Relaxed structures from a DFT study of the bcc Mo(110) / 3 atomic planes of N-terminated rock-salt TiN(111) / fcc Cu(111) junction

They can include metastable forms and reference structures, such as a clean host or a free molecule. Learned potentials proposed many of the starting structures, and made any amorphous part.

The stack (Cu60Mo49N18Ti9), relaxed in r2SCAN under constraints:
136
Lattice="5.1481 0 0 -2.5345 13.3519 0 0 0 36" pbc="T T F"
Mo 3.734 0.668 6.5
Mo 0.907 2.003 6.5
Mo 3.227 3.338 6.5
Mo 0.4 4.673 6.5
Mo 2.721 6.008 6.5
Mo -0.107 7.344 6.5
Mo 2.214 8.679 6.5
Mo -0.614 10.014 6.5
Mo 1.707 11.349 6.5
Mo -1.121 12.684 6.5
Mo 0 0 8.75
Mo 2.321 1.335 8.75
Mo -0.507 2.67 8.75
Mo 1.814 4.006 8.75
Mo -1.014 5.341 8.75
Mo 1.307 6.676 8.75
Mo -1.521 8.011 8.75
Mo 0.8 9.346 8.75
Mo -2.028 10.682 8.75
Mo 0.293 12.017 8.75
Mo 3.711 0.677 10.998
Mo 0.893 2.003 11.008
Mo 3.225 3.33 11.006
Mo 0.409 4.662 10.999
Mo 2.734 5.997 10.996
Mo -0.094 7.338 10.992
Mo 2.226 8.673 10.98
Mo -0.606 10.018 10.976
Mo 1.698 11.365 10.98
Mo -1.143 12.706 10.985
Mo -0.935 5.343 13.236
Mo 1.4 6.668 13.229
Mo -1.436 8.004 13.238
Mo 0.838 9.345 13.225
Mo 3.086 10.689 13.185
Mo 0.212 12.023 13.209
Mo 5.06 0.004 13.25
Mo 2.262 1.346 13.278
Mo 4.635 2.69 13.281
Mo 1.857 4.022 13.264
Mo 3.517 0.662 15.533
Mo -1.549 12.537 15.527
Mo 0.874 2.123 15.553
Mo 3.375 3.584 15.56
Mo 0.751 5.05 15.565
Mo 3.314 6.527 15.578
Mo 0.77 8.022 15.587
Mo -1.738 9.536 15.571
Mo 0.943 11.052 15.561
N 1.785 0.628 16.81
N 4.293 2.123 16.826
N 1.667 3.571 16.838
N -0.911 5.048 16.843
N 1.629 6.523 16.84
N -0.917 7.976 16.829
N 1.736 9.468 16.812
N -0.798 10.984 16.786
N 1.825 12.471 16.776
Ti 0 0.601 18.042
Ti 0.024 9.493 18.034
Ti 2.548 5.054 18.054
Ti 2.61 10.975 18.15
Ti 2.572 2.084 18.19
Ti -0.017 3.571 18.213
Ti -0.013 6.534 18.204
Ti 2.581 8.015 18.187
Ti 0.035 12.464 18.162
N 3.475 0.595 19.144
N 0.838 2.062 19.106
N 3.393 3.588 19.125
N 3.387 6.513 19.116
N 0.827 8.043 19.119
N -1.671 9.505 19.146
N 0.882 10.974 19.076
N -1.684 12.484 19.09
N 0.867 5.05 19.177
Cu 2.358 0.56 20.846
Cu 4.811 0.568 20.834
Cu 2.254 5.02 20.847
Cu -0.31 9.464 20.828
Cu 0.977 2.698 20.932
Cu 3.547 2.886 20.933
Cu -0.204 5.011 20.879
Cu 3.559 7.152 20.935
Cu 0.985 7.338 20.928
Cu 2.384 9.467 20.851
Cu 1.002 11.597 20.91
Cu -1.571 11.789 20.907
Cu 0.988 1.248 22.895
Cu 3.565 1.32 22.898
Cu -0.285 3.52 22.929
Cu 2.248 3.528 22.924
Cu 3.576 5.703 22.905
Cu 1.007 5.778 22.909
Cu -0.312 7.98 22.921
Cu 2.302 7.978 22.923
Cu -1.554 10.226 22.892
Cu 1.014 10.155 22.889
Cu -0.257 12.422 22.912
Cu 2.277 12.425 22.908
Cu 2.283 10.93 24.948
Cu -0.308 2.025 24.955
Cu 2.257 2.026 24.952
Cu 0.979 4.266 24.963
Cu 3.552 4.25 24.963
Cu -0.304 6.481 24.955
Cu 2.28 6.482 24.957
Cu -1.582 8.719 24.959
Cu 0.991 8.704 24.959
Cu -0.282 10.93 24.951
Cu -1.569 13.15 24.956
Cu 1.006 13.164 24.956
Cu 2.242 0.542 26.99
Cu 4.816 0.542 26.99
Cu 0.961 2.768 26.99
Cu 3.535 2.768 26.99
Cu -0.319 4.993 26.99
Cu 2.255 4.993 26.99
Cu 0.974 7.218 26.99
Cu 3.548 7.218 26.99
Cu -0.306 9.444 26.99
Cu 2.268 9.444 26.99
Cu -1.587 11.669 26.99
Cu 0.987 11.669 26.99
Cu 0.954 1.282 29.028
Cu 3.528 1.282 29.028
Cu -0.326 3.508 29.028
Cu 2.248 3.508 29.028
Cu 0.967 5.733 29.028
Cu 3.541 5.733 29.028
Cu -0.313 7.958 29.028
Cu 2.261 7.958 29.028
Cu -1.594 10.184 29.028
Cu 0.98 10.184 29.028
Cu -0.3 12.409 29.028
Cu 2.274 12.409 29.028

The stack (Cu60Mo49N18Ti9), relaxed in r2SCAN under constraints:
136
Lattice="5.1481 0 0 -2.5345 13.3519 0 0 0 36" pbc="T T F"
Mo 3.734 0.668 6.5
Mo 0.907 2.003 6.5
Mo 3.227 3.338 6.5
Mo 0.4 4.673 6.5
Mo 2.721 6.008 6.5
Mo -0.107 7.344 6.5
Mo 2.214 8.679 6.5
Mo -0.614 10.014 6.5
Mo 1.707 11.349 6.5
Mo -1.121 12.684 6.5
Mo 0 0 8.75
Mo 2.321 1.335 8.75
Mo -0.507 2.67 8.75
Mo 1.814 4.006 8.75
Mo -1.014 5.341 8.75
Mo 1.307 6.676 8.75
Mo -1.521 8.011 8.75
Mo 0.8 9.346 8.75
Mo -2.028 10.682 8.75
Mo 0.293 12.017 8.75
Mo 3.736 0.654 10.979
Mo 0.896 2.003 10.977
Mo 3.215 3.343 10.984
Mo 0.388 4.681 10.995
Mo 2.708 6.02 10.996
Mo -0.112 7.354 11.001
Mo 2.22 8.684 11.006
Mo -0.596 10.011 11.007
Mo 1.731 11.335 10.993
Mo -1.102 12.664 10.983
Mo 2.333 1.33 13.195
Mo 4.585 2.673 13.236
Mo 1.727 4.017 13.235
Mo 4.045 5.347 13.227
Mo 1.24 6.672 13.244
Mo 0.382 12.013 13.239
Mo -2.467 13.345 13.198
Mo 3.599 7.992 13.272
Mo 0.824 9.329 13.281
Mo -1.957 10.674 13.269
Mo -0.522 9.932 15.546
Mo 1.976 11.403 15.524
Mo -0.588 12.877 15.541
Mo 4.627 1.018 15.568
Mo 2.138 2.543 15.579
Mo -0.383 4.045 15.586
Mo 2.207 5.536 15.573
Mo -0.382 7.008 15.562
Mo 2.128 8.476 15.56
N 1.172 1.1 16.8
N 3.831 2.609 16.818
N 1.305 4.064 16.836
N 3.864 5.551 16.837
N 1.308 7.025 16.845
N -1.304 8.461 16.838
N 1.189 9.953 16.822
N -1.403 11.456 16.791
N 1.179 12.927 16.781
Ti 2.911 1.092 18.015
Ti 0.398 5.534 18.043
Ti 2.952 9.977 18.032
Ti 0.355 2.568 18.178
Ti 2.954 4.048 18.204
Ti 2.97 7.012 18.218
Ti 0.384 8.497 18.219
Ti 0.383 11.467 18.182
Ti -2.196 12.956 18.172
N 4.604 1.08 19.105
N 2.107 2.526 19.136
N -0.448 4.074 19.117
N 2.087 5.534 19.137
N 2.123 8.531 19.125
N -0.519 9.99 19.121
N 2.102 11.436 19.122
N -0.476 12.971 19.086
N -0.434 6.978 19.162
Cu 2.919 1.212 20.8
Cu 0.353 5.656 20.825
Cu 2.945 10.101 20.811
Cu 0.25 1.18 20.896
Cu 1.676 3.34 20.889
Cu 4.267 3.495 20.923
Cu 2.84 5.635 20.931
Cu -0.883 7.791 20.908
Cu 1.702 7.945 20.931
Cu 0.276 10.089 20.91
Cu 1.703 12.236 20.885
Cu -0.856 12.401 20.909
Cu 4.174 0.43 22.889
Cu 1.621 0.488 22.898
Cu 0.349 2.672 22.921
Cu 2.952 2.675 22.9
Cu 1.611 4.875 22.905
Cu 4.208 4.936 22.915
Cu 0.394 7.124 22.913
Cu 2.937 7.129 22.934
Cu -0.946 9.333 22.902
Cu 1.647 9.393 22.909
Cu -2.168 11.578 22.896
Cu 0.375 11.582 22.92
Cu -2.19 13.073 24.945
Cu 1.645 1.948 24.956
Cu 4.213 1.935 24.954
Cu 0.352 4.167 24.96
Cu 2.931 4.168 24.952
Cu -0.915 6.399 24.962
Cu 1.653 6.386 24.96
Cu 0.371 8.623 24.951
Cu 2.94 8.624 24.96
Cu -0.908 10.841 24.955
Cu 1.672 10.854 24.956
Cu 0.379 13.073 24.955
Cu 0.36 1.21 26.988
Cu 2.934 1.21 26.988
Cu 1.654 3.435 26.988
Cu 4.228 3.435 26.988
Cu 0.374 5.66 26.988
Cu 2.948 5.66 26.988
Cu -0.907 7.886 26.988
Cu 1.667 7.886 26.988
Cu 0.387 10.111 26.988
Cu 2.961 10.111 26.988
Cu -0.894 12.336 26.988
Cu 1.68 12.336 26.988
Cu 1.648 0.469 29.027
Cu 4.222 0.469 29.027
Cu 0.367 2.695 29.027
Cu 2.942 2.695 29.027
Cu -0.913 4.92 29.027
Cu 1.661 4.92 29.027
Cu 0.381 7.145 29.027
Cu 2.955 7.145 29.027
Cu -0.9 9.371 29.027
Cu 1.674 9.371 29.027
Cu -2.18 11.596 29.027
Cu 0.394 11.596 29.027

The stack (Cu60Mo49N18Ti9), relaxed in r2SCAN under constraints:
136
Lattice="5.1481 0 0 -2.5345 13.3519 0 0 0 36" pbc="T T F"
Mo 3.734 0.668 6.5
Mo 0.907 2.003 6.5
Mo 3.227 3.338 6.5
Mo 0.4 4.673 6.5
Mo 2.721 6.008 6.5
Mo -0.107 7.344 6.5
Mo 2.214 8.679 6.5
Mo -0.614 10.014 6.5
Mo 1.707 11.349 6.5
Mo -1.121 12.684 6.5
Mo 0 0 8.75
Mo 2.321 1.335 8.75
Mo -0.507 2.67 8.75
Mo 1.814 4.006 8.75
Mo -1.014 5.341 8.75
Mo 1.307 6.676 8.75
Mo -1.521 8.011 8.75
Mo 0.8 9.346 8.75
Mo -2.028 10.682 8.75
Mo 0.293 12.017 8.75
Mo 3.723 0.674 10.988
Mo 0.894 2.012 10.996
Mo 3.217 3.349 10.997
Mo 0.398 4.683 11.002
Mo 2.73 6.012 11.005
Mo -0.087 7.338 11.002
Mo 2.236 8.662 10.988
Mo -0.6 9.994 10.981
Mo 1.704 11.34 10.98
Mo -1.133 12.686 10.978
Mo 5.079 0.005 13.239
Mo 2.228 1.345 13.232
Mo 4.556 2.676 13.234
Mo 1.757 3.997 13.249
Mo 0.887 9.341 13.227
Mo -1.971 10.671 13.192
Mo 0.288 12.013 13.206
Mo 4.121 5.322 13.273
Mo 1.347 6.663 13.279
Mo -1.441 8.004 13.26
Mo 0.026 7.294 15.537
Mo 2.554 8.766 15.536
Mo 0.197 1.414 15.584
Mo 2.777 2.9 15.57
Mo 0.171 4.368 15.568
Mo 2.681 5.832 15.555
Mo 0.013 10.244 15.553
Mo 2.685 11.746 15.573
Mo 0.189 13.263 15.587
N 1.87 1.441 16.835
N 4.451 2.905 16.841
N 1.862 4.369 16.842
N -0.76 5.841 16.833
N 1.767 7.319 16.811
N -0.833 8.805 16.79
N 1.756 10.315 16.785
N -0.762 11.824 16.804
N 1.872 13.314 16.822
Ti 3.529 1.419 18.125
Ti 0.965 2.895 18.132
Ti 3.535 4.377 18.148
Ti 0.955 5.862 18.124
Ti 3.523 7.346 18.125
Ti 0.941 8.836 18.101
Ti -1.63 10.326 18.091
Ti 0.952 11.804 18.094
Ti -1.603 13.288 18.124
N 2.65 8.833 19.026
N 0.132 13.281 19.041
N 0.114 4.38 19.059
N 0.112 1.414 19.187
N 2.692 2.895 19.205
N 2.67 5.866 19.184
N 0.085 7.348 19.178
N 0.084 10.31 19.151
N 2.679 11.791 19.171
Cu 1.329 2.15 20.802
Cu 3.909 2.14 20.801
Cu 2.649 4.373 20.797
Cu -1.226 6.604 20.789
Cu 1.354 6.592 20.792
Cu 0.088 8.826 20.773
Cu -1.207 11.037 20.768
Cu 1.361 11.057 20.773
Cu -2.472 13.276 20.781
Cu 2.65 8.825 20.923
Cu 0.095 13.272 20.935
Cu 0.069 4.376 20.951
Cu 0.054 1.404 22.825
Cu 2.644 5.859 22.823
Cu 0.083 10.311 22.808
Cu 2.628 1.416 22.869
Cu 1.366 3.628 22.872
Cu 3.917 3.624 22.873
Cu 0.068 5.876 22.869
Cu -1.197 8.084 22.857
Cu 1.355 8.079 22.859
Cu 2.656 10.322 22.854
Cu -1.206 12.523 22.858
Cu 1.393 12.529 22.861
Cu 1.346 0.671 24.896
Cu 3.929 0.671 24.898
Cu 0.072 2.891 24.899
Cu 2.646 2.895 24.912
Cu 1.369 5.126 24.898
Cu 3.934 5.125 24.899
Cu 2.659 7.346 24.894
Cu 0.084 7.351 24.908
Cu -1.192 9.577 24.891
Cu 1.373 9.577 24.892
Cu 0.098 11.793 24.893
Cu 2.672 11.796 24.906
Cu 1.368 2.162 26.931
Cu 3.942 2.162 26.931
Cu 0.087 4.388 26.931
Cu 2.661 4.388 26.931
Cu -1.193 6.613 26.931
Cu 1.381 6.613 26.931
Cu 0.1 8.838 26.931
Cu 2.674 8.838 26.931
Cu -1.18 11.064 26.931
Cu 1.394 11.064 26.931
Cu -2.461 13.289 26.931
Cu 0.113 13.289 26.931
Cu 0.081 1.422 28.97
Cu 2.655 1.422 28.97
Cu 1.375 3.648 28.97
Cu 3.949 3.648 28.97
Cu 0.094 5.873 28.97
Cu 2.668 5.873 28.97
Cu -1.186 8.098 28.97
Cu 1.388 8.098 28.97
Cu 0.107 10.323 28.97
Cu 2.681 10.323 28.97
Cu -1.173 12.549 28.97
Cu 1.401 12.549 28.97

The stack (Cu60Mo49N18Ti9), relaxed in r2SCAN under constraints:
136
Lattice="5.1481 0 0 -2.5345 13.3519 0 0 0 36" pbc="T T F"
Mo 3.734 0.668 6.5
Mo 0.907 2.003 6.5
Mo 3.227 3.338 6.5
Mo 0.4 4.673 6.5
Mo 2.721 6.008 6.5
Mo -0.107 7.344 6.5
Mo 2.214 8.679 6.5
Mo -0.614 10.014 6.5
Mo 1.707 11.349 6.5
Mo -1.121 12.684 6.5
Mo 0 0 8.75
Mo 2.321 1.335 8.75
Mo -0.507 2.67 8.75
Mo 1.814 4.006 8.75
Mo -1.014 5.341 8.75
Mo 1.307 6.676 8.75
Mo -1.521 8.011 8.75
Mo 0.8 9.346 8.75
Mo -2.028 10.682 8.75
Mo 0.293 12.017 8.75
Mo 3.716 0.69 10.982
Mo 0.882 2.017 10.993
Mo 3.21 3.342 11.005
Mo 0.395 4.668 11.007
Mo 2.727 5.997 11
Mo -0.094 7.332 10.995
Mo 2.227 8.671 10.994
Mo -0.602 10.008 10.984
Mo 1.718 11.35 10.976
Mo -1.122 12.698 10.981
Mo 5.079 0.008 13.198
Mo 2.231 1.341 13.238
Mo 1.376 6.685 13.245
Mo -1.43 8.004 13.229
Mo 0.891 9.339 13.232
Mo -1.972 10.678 13.234
Mo 0.28 12.024 13.195
Mo 4.57 2.679 13.271
Mo 1.79 4.024 13.28
Mo -0.983 5.362 13.272
Mo 3.182 0.476 15.546
Mo 0.629 1.95 15.532
Mo 3.141 3.416 15.543
Mo 0.486 4.876 15.559
Mo 2.995 6.34 15.567
Mo 0.396 7.812 15.575
Mo 2.995 9.302 15.582
Mo 0.477 10.813 15.58
Mo -2.009 12.326 15.569
N 1.45 0.41 16.791
N 4.013 1.926 16.795
N 1.399 3.382 16.819
N 3.946 4.873 16.838
N 1.303 6.355 16.845
N -1.286 7.791 16.846
N 1.335 9.267 16.83
N -1.22 10.764 16.815
N 1.418 12.237 16.798
Ti 4.815 0.393 18.023
Ti 2.221 4.86 18.048
Ti -0.345 9.294 18.042
Ti 2.233 1.881 18.177
Ti -0.347 3.371 18.198
Ti -0.354 6.337 18.215
Ti 2.222 7.821 18.217
Ti 2.252 10.784 18.179
Ti -0.299 12.264 18.157
N 3.136 0.404 19.127
N 0.513 1.861 19.1
N 3.075 3.387 19.106
N 3.048 6.306 19.135
N 0.47 7.847 19.133
N 0.507 10.766 19.101
N -2.04 12.295 19.092
N 0.544 4.851 19.16
N 3.114 9.306 19.158
Cu 4.574 0.408 20.812
Cu 2.015 4.866 20.834
Cu -0.543 9.309 20.828
Cu 2.119 0.404 20.858
Cu 0.721 2.535 20.914
Cu 3.289 2.725 20.918
Cu -0.445 4.85 20.889
Cu 3.304 6.991 20.934
Cu 0.724 7.172 20.935
Cu 2.143 9.306 20.891
Cu 0.743 11.439 20.909
Cu -1.833 11.626 20.905
Cu 2.047 1.895 22.921
Cu 4.582 1.893 22.911
Cu 0.776 4.093 22.908
Cu 3.337 4.163 22.907
Cu -0.516 6.345 22.935
Cu 2.018 6.345 22.925
Cu 3.364 8.549 22.913
Cu 0.777 8.62 22.91
Cu -0.542 10.798 22.91
Cu 2.072 10.805 22.922
Cu 0.799 13.001 22.896
Cu -1.784 13.068 22.891
Cu 2.027 0.41 24.958
Cu 4.595 0.409 24.957
Cu 0.738 2.63 24.962
Cu 3.314 2.643 24.962
Cu -0.533 4.859 24.964
Cu 2.034 4.86 24.964
Cu 0.752 7.098 24.968
Cu 3.324 7.084 24.967
Cu -0.527 9.315 24.963
Cu 2.054 9.316 24.963
Cu -1.808 11.548 24.96
Cu 0.763 11.536 24.96
Cu 0.721 1.149 26.995
Cu 3.296 1.149 26.995
Cu -0.559 3.375 26.995
Cu 2.015 3.375 26.995
Cu 0.735 5.6 26.995
Cu 3.309 5.6 26.995
Cu -0.546 7.825 26.995
Cu 2.028 7.825 26.995
Cu -1.826 10.051 26.995
Cu 0.748 10.051 26.995
Cu -0.533 12.276 26.995
Cu 2.041 12.276 26.995
Cu 2.008 1.89 29.034
Cu 4.582 1.89 29.034
Cu 0.728 4.115 29.034
Cu 3.302 4.115 29.034
Cu -0.553 6.34 29.034
Cu 2.021 6.34 29.034
Cu 0.741 8.566 29.034
Cu 3.315 8.566 29.034
Cu -0.54 10.791 29.034
Cu 2.034 10.791 29.034
Cu -1.82 13.016 29.034
Cu 0.754 13.016 29.034

The stack (Cu60Mo49N18Ti9), relaxed in r2SCAN under constraints:
136
Lattice="5.1481 0 0 -2.5345 13.3519 0 0 0 36" pbc="T T F"
Mo 3.734 0.668 6.5
Mo 0.907 2.003 6.5
Mo 3.227 3.338 6.5
Mo 0.4 4.673 6.5
Mo 2.721 6.008 6.5
Mo -0.107 7.344 6.5
Mo 2.214 8.679 6.5
Mo -0.614 10.014 6.5
Mo 1.707 11.349 6.5
Mo -1.121 12.684 6.5
Mo 0 0 8.75
Mo 2.321 1.335 8.75
Mo -0.507 2.67 8.75
Mo 1.814 4.006 8.75
Mo -1.014 5.341 8.75
Mo 1.307 6.676 8.75
Mo -1.521 8.011 8.75
Mo 0.8 9.346 8.75
Mo -2.028 10.682 8.75
Mo 0.293 12.017 8.75
Mo 3.721 0.667 11.006
Mo 0.905 1.995 11.003
Mo 3.236 3.327 10.999
Mo 0.412 4.663 10.995
Mo 2.732 6.001 10.993
Mo -0.095 7.339 10.981
Mo 2.221 8.684 10.978
Mo -0.622 10.031 10.981
Mo 1.686 11.369 10.984
Mo -1.143 12.694 10.997
Mo 1.89 4.003 13.235
Mo -0.921 5.331 13.232
Mo 1.389 6.669 13.238
Mo -1.49 8.012 13.222
Mo 0.762 9.357 13.188
Mo 3.04 10.688 13.213
Mo 5.091 0.011 13.273
Mo 2.314 1.353 13.278
Mo -0.464 2.684 13.259
Mo 0.207 12.023 13.25
Mo 3.716 0.799 15.548
Mo 1.278 11.214 15.534
Mo -1.326 12.685 15.541
Mo 1.066 2.263 15.56
Mo 3.594 3.729 15.573
Mo 1.014 5.208 15.581
Mo 3.621 6.702 15.585
Mo 1.112 8.217 15.58
Mo -1.364 9.727 15.563
N 1.991 0.786 16.823
N 4.523 2.258 16.839
N 1.914 3.727 16.845
N -0.659 5.19 16.839
N 1.944 6.663 16.826
N -0.58 8.148 16.811
N 2.054 9.649 16.79
N -0.478 11.16 16.785
N 2.074 12.66 16.805
Ti 0.263 0.763 18.141
Ti 2.829 2.246 18.119
Ti 0.253 3.729 18.149
Ti 2.831 5.209 18.135
Ti 0.274 6.687 18.111
Ti 2.873 8.169 18.108
Ti 0.309 9.654 18.099
Ti 2.884 11.136 18.09
Ti 0.314 12.626 18.11
N 1.142 8.179 19.033
N -1.397 12.623 19.033
N 3.672 3.725 19.062
N 3.694 0.762 19.176
N 1.113 2.243 19.201
N 1.099 5.215 19.191
N 3.692 6.697 19.189
N -1.411 9.669 19.155
N 1.18 11.149 19.163
Cu -0.127 1.539 20.796
Cu 2.442 1.549 20.795
Cu 1.145 3.784 20.796
Cu -0.113 6.002 20.792
Cu 2.467 5.993 20.798
Cu -1.417 8.234 20.772
Cu -0.101 10.438 20.77
Cu 2.468 10.456 20.768
Cu 1.173 12.685 20.78
Cu 1.166 8.22 20.926
Cu -1.393 12.664 20.927
Cu 3.722 3.765 20.95
Cu 3.727 0.807 22.827
Cu 1.169 5.261 22.831
Cu -1.396 9.711 22.813
Cu 1.155 0.81 22.868
Cu -0.119 3.024 22.874
Cu 2.429 3.025 22.875
Cu 3.745 5.269 22.874
Cu -0.13 7.481 22.861
Cu 2.467 7.482 22.864
Cu 1.182 9.72 22.857
Cu -0.092 11.925 22.859
Cu 2.458 11.927 22.859
Cu -0.147 1.537 24.906
Cu 2.433 1.536 24.907
Cu 1.149 3.771 24.909
Cu 3.722 3.767 24.911
Cu -0.126 5.992 24.907
Cu 2.44 5.994 24.906
Cu -1.412 8.223 24.902
Cu 1.161 8.219 24.905
Cu -0.121 10.44 24.9
Cu 2.46 10.439 24.901
Cu -1.399 12.664 24.906
Cu 1.175 12.669 24.903
Cu 2.412 0.049 26.937
Cu 4.986 0.049 26.937
Cu 1.131 2.274 26.937
Cu 3.705 2.274 26.937
Cu -0.149 4.499 26.937
Cu 2.425 4.499 26.937
Cu 1.144 6.725 26.937
Cu 3.718 6.725 26.937
Cu -0.136 8.95 26.937
Cu 2.438 8.95 26.937
Cu -1.416 11.175 26.937
Cu 1.158 11.175 26.937
Cu 1.124 0.789 28.976
Cu 3.698 0.789 28.976
Cu -0.156 3.014 28.976
Cu 2.418 3.014 28.976
Cu 1.137 5.24 28.976
Cu 3.711 5.24 28.976
Cu -0.143 7.465 28.976
Cu 2.431 7.465 28.976
Cu -1.424 9.69 28.976
Cu 1.15 9.69 28.976
Cu -0.13 11.916 28.976
Cu 2.444 11.916 28.976

The stack (Cu59Mo49N18Ti9), relaxed in r2SCAN under constraints:
135
Lattice="5.1481 0 0 -2.5345 13.3519 0 0 0 36" pbc="T T F"
Mo 3.734 0.668 6.5
Mo 0.907 2.003 6.5
Mo 3.227 3.338 6.5
Mo 0.4 4.673 6.5
Mo 2.721 6.008 6.5
Mo -0.107 7.344 6.5
Mo 2.214 8.679 6.5
Mo -0.614 10.014 6.5
Mo 1.707 11.349 6.5
Mo -1.121 12.684 6.5
Mo 0 0 8.75
Mo 2.321 1.335 8.75
Mo -0.507 2.67 8.75
Mo 1.814 4.006 8.75
Mo -1.014 5.341 8.75
Mo 1.307 6.676 8.75
Mo -1.521 8.011 8.75
Mo 0.8 9.346 8.75
Mo -2.028 10.682 8.75
Mo 0.293 12.017 8.75
Mo 3.719 0.669 11.01
Mo 0.904 1.995 11.008
Mo 3.236 3.327 11
Mo 0.413 4.662 10.995
Mo 2.733 6.002 10.992
Mo -0.095 7.338 10.98
Mo 2.223 8.682 10.976
Mo -0.62 10.031 10.98
Mo 1.686 11.371 10.985
Mo -1.144 12.696 10.999
Mo 1.89 4.009 13.238
Mo -0.922 5.333 13.225
Mo 1.392 6.668 13.234
Mo -1.479 8.01 13.225
Mo 0.77 9.353 13.187
Mo 3.042 10.687 13.207
Mo 0.203 12.021 13.249
Mo 5.087 0.009 13.278
Mo 2.313 1.355 13.285
Mo -0.464 2.689 13.268
Mo 1.248 11.191 15.532
Mo -1.344 12.666 15.533
Mo 3.687 0.774 15.555
Mo 1.036 2.231 15.564
Mo 3.552 3.698 15.565
Mo 0.964 5.174 15.569
Mo 3.567 6.671 15.58
Mo 1.059 8.186 15.574
Mo -1.416 9.703 15.56
N 1.971 0.76 16.839
N 4.48 2.23 16.84
N 1.878 3.694 16.84
N -0.708 5.164 16.837
N 1.886 6.632 16.82
N -0.631 8.117 16.805
N 2.006 9.619 16.793
N -0.513 11.135 16.78
N 2.051 12.63 16.801
Ti 0.209 3.688 18.138
Ti 2.776 5.173 18.133
Ti 0.231 6.661 18.14
Ti 2.828 8.135 18.109
Ti 0.26 9.624 18.1
Ti 2.842 11.113 18.113
Ti 0.242 0.73 18.169
Ti 2.791 2.201 18.214
Ti 0.265 12.605 18.159
N 3.68 0.72 19.126
N 1.06 2.23 19.123
N 3.631 3.706 19.137
N 3.64 6.667 19.121
N 1.093 8.149 19.093
N -1.451 9.631 19.108
N 1.138 11.11 19.117
N -1.438 12.579 19.095
N 1.059 5.182 19.151
Cu -0.532 5.254 20.686
Cu 2.049 9.731 20.672
Cu 4.347 0.792 20.927
Cu 0.811 2.82 20.931
Cu 3.344 3.092 20.948
Cu 1.948 5.215 20.921
Cu 3.341 7.41 20.913
Cu 0.775 7.554 20.92
Cu -0.616 9.709 20.896
Cu 0.779 11.866 20.905
Cu -1.754 12.121 20.928
Cu 0.673 1.476 22.909
Cu 3.243 1.563 22.924
Cu 2.001 3.742 22.929
Cu -0.516 3.764 22.876
Cu 3.309 5.943 22.876
Cu 0.706 6.011 22.882
Cu -0.556 8.221 22.918
Cu 2.057 8.243 22.879
Cu 0.741 10.41 22.871
Cu -1.855 10.483 22.861
Cu -0.499 12.672 22.918
Cu 2.022 12.672 22.918
Cu 1.973 2.267 24.95
Cu 0.711 4.513 24.945
Cu 3.294 4.497 24.941
Cu -0.574 6.725 24.942
Cu 2.011 6.728 24.925
Cu 0.733 8.947 24.94
Cu 3.301 8.962 24.939
Cu -0.553 11.162 24.939
Cu 2.013 11.168 24.939
Cu 0.704 0.037 24.951
Cu 3.275 0.054 24.956
Cu 4.562 2.284 24.954
Cu 1.975 0.785 26.975
Cu 4.549 0.785 26.975
Cu 0.694 3.01 26.975
Cu 3.268 3.01 26.975
Cu -0.586 5.235 26.975
Cu 1.988 5.235 26.975
Cu 0.707 7.46 26.975
Cu 3.282 7.46 26.975
Cu -0.573 9.686 26.975
Cu 2.001 9.686 26.975
Cu -1.853 11.911 26.975
Cu 0.721 11.911 26.975
Cu 0.687 1.525 29.014
Cu 3.261 1.525 29.014
Cu -0.593 3.75 29.014
Cu 1.981 3.75 29.014
Cu 0.7 5.975 29.014
Cu 3.274 5.975 29.014
Cu -0.58 8.201 29.014
Cu 1.994 8.201 29.014
Cu -1.861 10.426 29.014
Cu 0.714 10.426 29.014
Cu -0.567 12.651 29.014
Cu 2.007 12.651 29.014
